Relaxed structures from a DFT study of the Ga vacancy at the threading screw (c-type) dislocation in GaN (P63mc)

They can include metastable forms and reference structures, such as a clean host or a free molecule. Learned potentials proposed many of the starting structures, and made any amorphous part.

The defect in the dipole's cell (Ga335N336, charge -3), relaxed in r2SCAN:
671
Lattice="17.5781 -19.2567 2.5678 20.6375 19.2567 -2.5087 0 0 10.3674" pbc="T T T"
N 15.383 13.298 -1.356
N 16.97 10.535 -1.322
N 23.316 10.559 -1.298
N 24.895 13.329 -1.28
N 20.142 10.549 -1.231
N 18.546 13.312 -1.16
N 21.72 13.323 -1.14
N 23.291 16.092 -0.968
Ga 13.759 8.706 -0.909
Ga 26.531 8.716 -0.899
N 20.115 16.084 -0.91
Ga 15.347 11.461 -0.778
Ga 15.36 5.953 -0.657
Ga 24.961 5.951 -0.706
Ga 16.952 8.706 -0.675
Ga 23.344 8.712 -0.673
Ga 24.927 11.47 -0.728
Ga 20.15 8.709 -0.597
Ga 18.538 11.46 -0.6
Ga 21.734 11.465 -0.585
Ga 18.564 5.958 -0.516
Ga 21.768 5.954 -0.533
Ga 16.928 14.211 -0.534
Ga 23.317 14.219 -0.492
Ga 20.12 14.213 -0.431
Ga 16.977 3.212 -0.335
Ga 20.188 3.21 -0.305
N 4.251 3.236 -0.233
Ga 18.504 16.958 -0.193
Ga 21.695 16.963 -0.195
Ga 12.202 0.468 0.024
Ga 15.396 0.471 -0.012
Ga 18.593 0.469 -0.012
Ga 21.802 0.468 -0.022
N 32.874 3.296 0.04
N 7.496 3.227 0.07
N 9.264 0.39 0.243
Ga 2.632 2.286 0.255
Ga 5.829 2.285 0.369
Ga 34.458 2.278 0.43
N 28.286 -3.238 0.473
Ga 13.828 -2.278 0.481
Ga 26.641 -2.244 0.483
N 9.056 5.946 0.508
N 31.249 5.993 0.473
N 29.634 3.262 0.598
Ga 24.998 -5.007 0.748
Ga 31.306 2.31 0.702
N 10.625 8.699 0.699
N 29.66 8.742 0.73
N 8.949 -3.141 0.784
N 10.743 3.215 0.815
N 7.43 -5.921 0.925
Ga 12.244 -5.019 0.91
Ga 10.635 -2.24 0.943
Ga 9.054 2.388 0.881
Ga 7.397 5.033 0.882
Ga 32.888 5.048 0.871
N 28.079 5.976 0.904
N 12.229 5.946 0.977
N 13.8 8.7 1.048
Ga 10.651 -7.768 1.143
Ga 26.569 -7.784 1.07
N 26.49 8.735 1.057
Ga 28.153 -5.018 1.169
N 31.426 -3.19 1.196
N 26.545 3.136 1.237
N 24.928 5.939 1.248
Ga 8.991 7.782 1.153
N 15.391 11.456 1.178
N 24.9 11.497 1.228
N 5.813 -3.163 1.33
N 28.487 0.275 1.313
Ga 29.72 5.019 1.303
N 15.382 5.924 1.301
N 16.972 8.694 1.28
N 23.325 8.715 1.282
Ga 9.062 -4.983 1.368
N 13.809 3.141 1.44
Ga 10.59 5.029 1.396
N 18.566 5.934 1.44
N 21.752 5.937 1.423
N 20.15 8.704 1.358
N 18.557 11.467 1.355
N 21.729 11.479 1.369
N 16.973 14.23 1.422
Ga 7.478 -7.773 1.499
Ga 29.745 -7.78 1.452
Ga 29.768 -2.225 1.488
Ga 12.17 7.794 1.542
Ga 28.118 7.792 1.532
N 20.134 14.237 1.524
N 23.306 14.252 1.464
N 34.525 -3.174 1.576
N 16.985 3.167 1.623
N 23.374 3.159 1.556
Ga 31.325 -5.025 1.723
N 7.165 -0.369 1.677
Ga 28.188 2.171 1.65
N 20.175 3.173 1.653
Ga 13.756 10.549 1.66
Ga 26.522 10.557 1.714
Ga 5.873 -5.033 1.794
N 4.164 -0.392 1.827
N 25.003 0.375 1.811
Ga 26.564 4.998 1.76
Ga 15.354 7.79 1.845
Ga 24.945 7.784 1.83
N 18.534 16.995 1.761
N 21.706 17.001 1.76
Ga 7.394 -2.252 1.901
N 1.024 -0.411 1.885
N 15.417 0.399 1.944
N 18.595 0.418 1.943
N 21.788 0.413 1.929
Ga 13.762 5.034 1.87
Ga 16.945 10.54 1.909
Ga 23.336 10.548 1.929
Ga 15.344 13.287 1.876
Ga 24.924 13.313 1.947
N 32.921 -0.41 1.981
N 36.075 -0.412 1.972
N 29.625 -0.344 1.999
N 12.255 0.297 1.979
Ga 23.372 5.027 2.045
Ga 18.554 7.792 1.997
Ga 21.753 7.789 1.992
Ga 20.14 10.544 1.998
Ga 12.239 2.226 2.058
Ga 16.966 5.044 2.092
Ga 20.169 5.042 2.143
Ga 18.529 13.294 2.071
Ga 21.726 13.3 2.088
Ga 4.243 -2.282 2.207
N 20.205 -2.332 2.235
Ga 32.891 -2.313 2.234
N 2.621 2.348 2.211
Ga 25.007 2.266 2.198
N 15.416 -16.018 2.342
N 18.617 -16.023 2.276
N 17.015 -2.335 2.268
N 23.41 -2.345 2.289
Ga 8.807 0.348 2.32
Ga 15.396 2.293 2.313
N 5.807 2.378 2.318
Ga 20.11 16.045 2.316
Ga 23.312 16.056 2.259
N 13.837 -2.355 2.433
Ga 18.589 2.299 2.379
Ga 21.793 2.296 2.353
N 34.445 2.335 2.393
N 17.011 -13.284 2.521
N 20.215 -13.288 2.524
N 18.61 -5.072 2.475
N 21.806 -5.075 2.512
N 26.649 -2.439 2.451
N 18.611 -10.549 2.613
N 17.012 -7.808 2.631
N 20.21 -7.813 2.612
N 15.418 -5.075 2.582
Ga 26.56 -0.526 2.588
Ga 2.596 0.459 2.614
Ga 5.715 0.473 2.601
N 13.816 -13.259 2.67
N 23.426 -13.297 2.701
N 21.815 -10.555 2.687
N 15.413 -10.539 2.692
N 23.409 -7.818 2.744
N 25.005 -5.081 2.701
Ga 17.017 -0.45 2.688
Ga 20.203 -0.448 2.672
Ga 23.409 -0.447 2.671
Ga 37.647 0.45 2.706
Ga 31.341 0.496 2.683
N 31.233 2.394 2.682
Ga 17.015 -16.974 2.836
N 13.815 -7.807 2.798
Ga 13.852 -0.453 2.752
Ga 34.476 0.434 2.759
N 8.967 2.274 2.837
N 7.425 5.059 2.836
N 32.851 5.072 2.829
N 25.016 -10.564 2.917
N 12.208 -10.522 2.914
N 12.232 -5.084 2.863
N 10.68 -2.415 2.903
N 26.599 -7.823 3.025
Ga 18.622 -3.199 2.963
Ga 21.812 -3.193 2.983
Ga 4.2 3.209 2.993
Ga 15.419 -14.223 3.148
Ga 18.607 -14.223 3.079
N 10.61 -7.762 3.101
N 28.205 -5.121 3.111
Ga 15.447 -3.205 3.062
Ga 25.011 -3.176 3.136
Ga 10.721 -0.53 3.111
N 9.037 7.765 3.111
Ga 21.794 -14.223 3.161
Ga 17.017 -11.47 3.248
Ga 20.202 -11.468 3.248
Ga 17.03 -5.957 3.2
Ga 20.211 -5.952 3.17
Ga 15.433 -8.714 3.346
Ga 18.614 -8.712 3.258
Ga 21.798 -8.71 3.319
Ga 23.395 -5.948 3.288
N 9.008 -4.986 3.33
Ga 7.379 3.18 3.282
Ga 32.853 3.182 3.278
N 29.639 5.012 3.264
Ga 13.834 -11.458 3.398
Ga 23.385 -11.471 3.407
N 29.793 -7.803 3.411
Ga 13.854 -5.969 3.385
Ga 12.304 -3.235 3.366
N 10.633 4.975 3.358
Ga 24.975 -8.716 3.532
N 7.432 -7.749 3.457
N 29.909 -2.489 3.465
N 12.211 7.758 3.5
N 28.073 7.795 3.487
Ga 12.239 -8.701 3.574
Ga 26.557 -5.961 3.589
Ga 28.172 -3.267 3.646
N 27.964 2.173 3.628
N 13.79 10.543 3.616
Ga 10.652 -11.464 3.681
Ga 10.654 -5.931 3.73
N 31.405 -5.057 3.682
N 26.477 5.014 3.715
Ga 8.985 5.93 3.732
Ga 31.278 5.926 3.702
N 26.488 10.564 3.67
N 5.842 -4.979 3.753
Ga 29.626 3.132 3.83
N 13.803 4.992 3.828
N 15.38 7.773 3.801
N 24.903 7.793 3.785
N 15.35 13.349 3.828
Ga 9.062 -8.696 3.901
Ga 28.154 -8.706 3.869
N 7.425 -2.17 3.86
N 21.731 7.789 3.946
Ga 10.58 8.712 3.926
N 16.956 10.554 3.863
N 23.313 10.56 3.884
N 24.893 13.329 3.904
Ga 29.741 -5.956 4.047
Ga 9.077 -3.164 3.989
N 12.246 2.184 4.003
Ga 10.572 3.146 4.007
N 16.973 5.018 4.047
N 23.319 5.02 4
N 18.554 7.787 3.951
Ga 29.702 8.711 3.957
N 20.136 10.555 3.953
N 18.533 13.325 4.027
N 21.716 13.326 4.043
Ga 29.634 -0.72 4.11
N 20.146 5.027 4.097
Ga 28.113 5.944 4.125
Ga 7.475 -5.932 4.152
N 32.955 -2.277 4.185
N 4.25 -2.234 4.163
N 24.89 2.231 4.155
Ga 12.163 5.943 4.203
N 23.288 16.093 4.216
N 15.386 2.253 4.267
N 18.561 2.267 4.333
N 21.73 2.267 4.306
Ga 13.755 8.719 4.275
Ga 26.527 8.714 4.285
N 20.109 16.09 4.273
Ga 15.332 11.495 4.403
Ga 31.306 -3.247 4.491
N 26.228 -0.688 4.469
N 5.844 0.533 4.533
Ga 26.544 3.192 4.512
Ga 15.355 5.96 4.526
Ga 24.948 5.955 4.473
Ga 16.944 8.719 4.507
Ga 23.341 8.714 4.509
Ga 24.925 11.47 4.456
Ga 5.89 -3.178 4.554
N 16.965 -0.49 4.642
N 20.133 -0.491 4.622
N 23.272 -0.497 4.611
N 2.638 0.498 4.567
Ga 20.145 8.714 4.587
Ga 18.53 11.47 4.585
Ga 21.73 11.468 4.598
N 13.771 -0.504 4.708
N 31.228 0.374 4.694
N 34.468 0.478 4.711
N 37.66 0.488 4.661
Ga 13.752 3.208 4.661
Ga 18.556 5.966 4.667
Ga 21.758 5.96 4.652
Ga 16.911 14.234 4.655
Ga 23.315 14.219 4.692
N 17.009 -16.919 4.793
Ga 34.492 -3.218 4.802
Ga 27.816 0.406 4.822
Ga 16.966 3.217 4.848
Ga 23.363 3.204 4.79
Ga 20.115 14.218 4.752
N 18.581 -3.233 4.917
N 21.768 -3.24 4.936
Ga 7.502 -0.404 4.915
Ga 20.164 3.219 4.882
N 18.605 -14.179 5.033
N 15.384 -3.231 5.019
N 4.247 3.236 4.95
Ga 18.502 16.97 4.995
Ga 21.692 16.965 4.989
N 15.406 -14.182 5.103
N 21.802 -14.172 5.115
N 20.197 -5.975 5.124
N 24.938 -3.275 5.087
Ga 1.042 -0.462 5.114
Ga 4.25 -0.451 5.059
N 10.463 -0.402 5.094
Ga 24.907 0.452 5.146
N 17.005 -11.445 5.202
N 20.206 -11.446 5.201
N 18.603 -8.71 5.211
N 16.997 -5.97 5.154
N 23.394 -5.993 5.243
Ga 32.83 -0.487 5.171
Ga 36.058 -0.472 5.204
Ga 12.197 0.469 5.208
Ga 15.384 0.472 5.171
Ga 18.566 0.47 5.169
Ga 21.734 0.468 5.156
N 32.785 3.18 5.235
N 15.402 -8.705 5.301
N 21.805 -8.719 5.273
N 13.792 -5.961 5.342
N 12.164 -3.202 5.331
N 7.494 3.227 5.253
N 23.409 -11.458 5.361
N 13.805 -11.442 5.354
N 9.261 0.39 5.425
Ga 2.627 2.285 5.438
Ga 18.596 -16.054 5.504
N 12.198 -8.699 5.531
N 25.009 -8.735 5.488
N 26.598 -5.991 5.542
N 28.152 -3.228 5.547
Ga 17.003 -2.282 5.497
Ga 20.185 -2.281 5.464
Ga 23.361 -2.268 5.513
Ga 15.404 -16.065 5.566
N 10.609 -11.463 5.639
Ga 5.826 2.285 5.552
Ga 34.436 2.257 5.618
Ga 17.006 -13.307 5.75
N 10.589 -5.93 5.69
Ga 18.607 -5.037 5.704
Ga 21.792 -5.035 5.738
Ga 13.823 -2.279 5.665
Ga 26.527 -2.303 5.697
N 9.055 5.947 5.692
N 31.23 5.961 5.656
Ga 20.191 -13.301 5.753
Ga 18.604 -10.549 5.843
N 28.205 -8.726 5.827
Ga 20.201 -7.792 5.841
Ga 15.423 -5.037 5.813
N 29.568 3.173 5.788
Ga 13.824 -13.308 5.901
Ga 23.377 -13.305 5.927
Ga 15.42 -10.55 5.923
Ga 21.791 -10.549 5.916
N 9.021 -8.695 5.857
Ga 17.016 -7.793 5.862
Ga 24.965 -5.036 5.93
Ga 31.204 2.138 5.918
N 10.624 8.704 5.883
N 29.665 8.742 5.912
Ga 13.83 -7.792 6.029
Ga 23.386 -7.795 5.974
N 29.788 -5.93 6.003
N 8.947 -3.143 5.968
N 10.74 3.216 5.998
Ga 32.852 4.987 6.047
Ga 12.233 -10.551 6.142
Ga 24.979 -10.557 6.145
N 7.428 -5.923 6.109
Ga 12.242 -5.021 6.095
Ga 10.633 -2.241 6.127
Ga 9.052 2.388 6.064
Ga 7.396 5.033 6.065
N 28.076 5.989 6.078
N 12.227 5.948 6.16
N 13.797 8.706 6.231
N 26.49 8.741 6.241
Ga 10.648 -7.772 6.327
Ga 26.565 -7.784 6.254
Ga 28.129 -4.95 6.335
Ga 8.991 7.784 6.336
N 31.324 -3.034 6.436
N 24.887 5.996 6.428
N 15.391 11.459 6.357
N 24.899 11.501 6.412
N 5.811 -3.163 6.513
N 27.234 0.723 6.506
N 26.466 3.308 6.452
Ga 29.699 4.983 6.463
N 15.378 5.927 6.484
N 16.968 8.697 6.462
N 20.143 8.711 6.542
N 23.31 8.736 6.463
N 18.552 11.475 6.539
Ga 29.738 -7.753 6.637
Ga 9.06 -4.985 6.552
N 13.804 3.143 6.623
Ga 10.589 5.03 6.579
N 18.559 5.938 6.623
N 21.738 5.948 6.607
N 21.723 11.487 6.552
N 16.968 14.249 6.609
N 23.306 14.254 6.647
Ga 7.477 -7.776 6.682
N 23.336 3.179 6.743
Ga 12.169 7.797 6.725
Ga 28.124 7.799 6.713
N 20.133 14.243 6.706
N 34.511 -3.148 6.761
N 16.975 3.171 6.806
N 20.157 3.18 6.839
Ga 13.753 10.556 6.84
Ga 31.284 -4.937 6.91
N 7.161 -0.37 6.86
Ga 28.101 2.254 6.937
Ga 26.524 10.562 6.898
N 18.541 17.004 6.947
N 21.709 17.002 6.944
Ga 5.872 -5.034 6.978
N 4.162 -0.392 7.01
Ga 26.526 5.099 6.961
Ga 15.351 7.793 7.028
Ga 24.928 7.818 7.017
Ga 7.393 -2.253 7.085
Ga 29.927 -1.781 7.146
N 1.019 -0.408 7.07
N 15.402 0.4 7.127
N 18.555 0.42 7.125
N 21.685 0.418 7.111
N 24.734 0.371 7.084
Ga 13.76 5.036 7.054
Ga 16.944 10.541 7.09
Ga 23.33 10.561 7.114
Ga 15.348 13.287 7.055
Ga 24.924 13.316 7.131
N 36.057 -0.4 7.16
N 32.837 -0.309 7.156
N 12.247 0.297 7.164
Ga 12.236 2.226 7.242
Ga 23.361 5.04 7.227
Ga 18.55 7.794 7.181
Ga 21.747 7.797 7.175
Ga 20.137 10.55 7.181
Ga 25 2.27 7.339
Ga 16.962 5.046 7.276
Ga 20.162 5.047 7.327
Ga 18.526 13.302 7.253
Ga 21.724 13.305 7.271
Ga 4.242 -2.282 7.39
N 20.179 -2.337 7.422
Ga 32.908 -2.222 7.418
N 2.623 2.349 7.394
Ga 23.314 16.057 7.442
N 15.393 -16.033 7.522
N 18.609 -16.027 7.459
N 23.353 -2.361 7.474
N 17.002 -2.337 7.453
Ga 8.804 0.347 7.503
Ga 15.39 2.294 7.497
Ga 21.777 2.295 7.533
N 5.807 2.378 7.502
Ga 20.112 16.049 7.501
N 13.831 -2.356 7.618
Ga 18.578 2.301 7.562
N 34.467 2.362 7.573
N 17.001 -13.293 7.704
N 20.211 -13.291 7.708
N 18.601 -5.079 7.659
N 21.791 -5.089 7.695
N 26.578 -2.364 7.674
N 29.55 0.01 7.694
N 18.606 -10.555 7.797
N 17.006 -7.816 7.815
N 20.204 -7.82 7.796
N 15.412 -5.079 7.767
Ga 26.441 -0.429 7.757
Ga 2.593 0.46 7.798
Ga 5.713 0.472 7.784
N 13.787 -13.299 7.855
N 23.425 -13.297 7.884
N 15.402 -10.555 7.877
N 21.812 -10.557 7.871
N 23.405 -7.82 7.929
N 24.988 -5.08 7.887
Ga 13.843 -0.454 7.936
Ga 16.995 -0.451 7.874
Ga 20.147 -0.452 7.863
Ga 23.262 -0.471 7.877
Ga 34.44 0.459 7.937
Ga 37.639 0.455 7.889
N 31.282 2.442 7.874
Ga 17.004 -16.977 8.018
N 13.811 -7.814 7.982
N 12.23 -5.086 8.047
N 8.967 2.272 8.02
N 7.426 5.058 8.019
N 32.866 5.108 7.996
N 25.015 -10.563 8.101
N 12.201 -10.537 8.097
Ga 18.606 -3.207 8.148
N 10.678 -2.417 8.087
N 26.597 -7.816 8.21
Ga 15.44 -3.209 8.247
Ga 21.782 -3.213 8.168
Ga 4.202 3.21 8.177
Ga 15.409 -14.236 8.332
Ga 18.602 -14.226 8.262
Ga 21.792 -14.223 8.344
N 10.611 -7.765 8.284
N 28.184 -5.074 8.3
Ga 24.981 -3.177 8.301
Ga 10.717 -0.53 8.296
Ga 31.256 0.546 8.258
N 9.036 7.763 8.294
Ga 17.012 -11.477 8.432
Ga 20.199 -11.47 8.432
Ga 18.61 -8.718 8.442
Ga 17.023 -5.964 8.384
Ga 20.201 -5.962 8.355
Ga 32.894 3.223 8.448
N 29.662 5.066 8.42
Ga 15.427 -8.725 8.53
Ga 21.794 -8.713 8.503
Ga 23.385 -5.951 8.474
N 9.009 -4.987 8.513
Ga 7.379 3.18 8.466
N 10.634 4.973 8.542
Ga 13.821 -11.482 8.58
Ga 23.385 -11.471 8.591
N 29.787 -7.787 8.594
N 7.435 -7.748 8.64
Ga 13.851 -5.975 8.569
Ga 12.301 -3.237 8.551
Ga 24.975 -8.714 8.715
N 12.212 7.752 8.683
N 28.078 7.803 8.671
Ga 12.236 -8.71 8.757
Ga 26.553 -5.949 8.759
N 31.418 -5.052 8.847
Ga 28.22 -3.223 8.845
N 13.799 10.525 8.797
Ga 10.647 -11.483 8.863
Ga 10.654 -5.933 8.914
N 5.843 -4.978 8.937
N 29.871 -2.42 8.875
N 28.122 2.232 8.876
N 26.501 5.028 8.922
Ga 8.985 5.929 8.916
Ga 31.3 5.955 8.879
N 26.49 10.567 8.854
N 7.426 -2.17 9.043
Ga 29.736 3.22 9.003
N 13.806 4.989 9.012
N 15.385 7.764 8.985
N 24.907 7.794 8.973
Ga 9.065 -8.697 9.084
Ga 28.154 -8.7 9.051
N 18.561 7.778 9.135
N 21.737 7.785 9.13
Ga 10.579 8.706 9.109
Ga 29.706 8.718 9.14
Ga 29.744 -5.931 9.216
Ga 9.077 -3.164 9.172
N 12.25 2.183 9.188
Ga 10.575 3.144 9.192
N 16.979 5.013 9.231
N 23.334 5.018 9.185
Ga 7.476 -5.932 9.336
N 4.251 -2.234 9.346
N 24.951 2.251 9.31
N 20.157 5.02 9.283
Ga 28.135 5.956 9.315
N 32.977 -2.205 9.363
Ga 12.165 5.938 9.387
Ga 28.551 0.307 9.508
N 15.395 2.251 9.452
N 18.578 2.264 9.518
N 21.766 2.262 9.492
Ga 31.349 -3.234 9.629
Ga 26.613 3.174 9.647
Ga 5.892 -3.177 9.737
N 26.67 -0.467 9.72
N 5.847 0.533 9.717
N 16.985 -0.488 9.83
N 20.181 -0.485 9.818
N 23.383 -0.494 9.824
N 2.643 0.499 9.75
N 37.672 0.495 9.843
Ga 13.758 3.205 9.845
N 13.78 -0.502 9.893
N 34.49 0.505 9.891
N 17.014 -16.914 9.974
Ga 34.49 -3.194 9.987
Ga 23.406 3.196 9.958
N 18.598 -3.228 10.103
N 21.806 -3.232 10.125
Ga 7.505 -0.403 10.098
N 18.609 -14.176 10.217
N 15.392 -3.228 10.203
Ga 4.253 -0.451 10.243
Ga 25.064 0.465 10.211
N 31.315 0.619 10.152
N 15.415 -14.172 10.287
N 21.804 -14.171 10.298
N 17.003 -5.965 10.338
N 20.208 -5.969 10.309
N 25.035 -3.222 10.265
Ga 1.047 -0.461 10.297
N 10.467 -0.401 10.278
N 17.01 -11.44 10.385
N 20.21 -11.442 10.385
N 18.608 -8.705 10.395
N 23.42 -5.97 10.431
Ga 36.065 -0.461 10.379
Ga 32.839 -0.434 10.391
N 23.411 -11.456 10.545
N 13.812 -11.428 10.533
N 15.406 -8.698 10.483
N 21.813 -8.71 10.458
N 13.796 -5.956 10.525
N 12.168 -3.2 10.514
Ga 20.209 -2.281 10.649
Ga 18.601 -16.052 10.688
N 12.202 -8.69 10.713
N 25.014 -8.73 10.671
N 26.619 -5.982 10.72
Ga 17.014 -2.281 10.681
Ga 23.413 -2.271 10.702
Ga 15.421 -16.055 10.753
N 10.618 -11.442 10.818
Ga 17.013 -13.301 10.934
Ga 20.195 -13.297 10.937
N 10.591 -5.927 10.873
Ga 18.615 -5.033 10.888
Ga 21.806 -5.029 10.926
Ga 18.609 -10.544 11.027
N 9.022 -8.689 11.041
N 28.205 -8.733 11.01
Ga 17.02 -7.788 11.045
Ga 20.207 -7.787 11.026
Ga 15.428 -5.034 10.996
Ga 13.837 -13.291 11.08
Ga 23.378 -13.304 11.111
Ga 15.426 -10.542 11.106
Ga 21.795 -10.543 11.1
Ga 13.834 -7.787 11.212
Ga 23.395 -7.783 11.157
N 29.812 -5.969 11.174
Ga 24.981 -10.554 11.329
Ga 12.241 -10.539 11.324
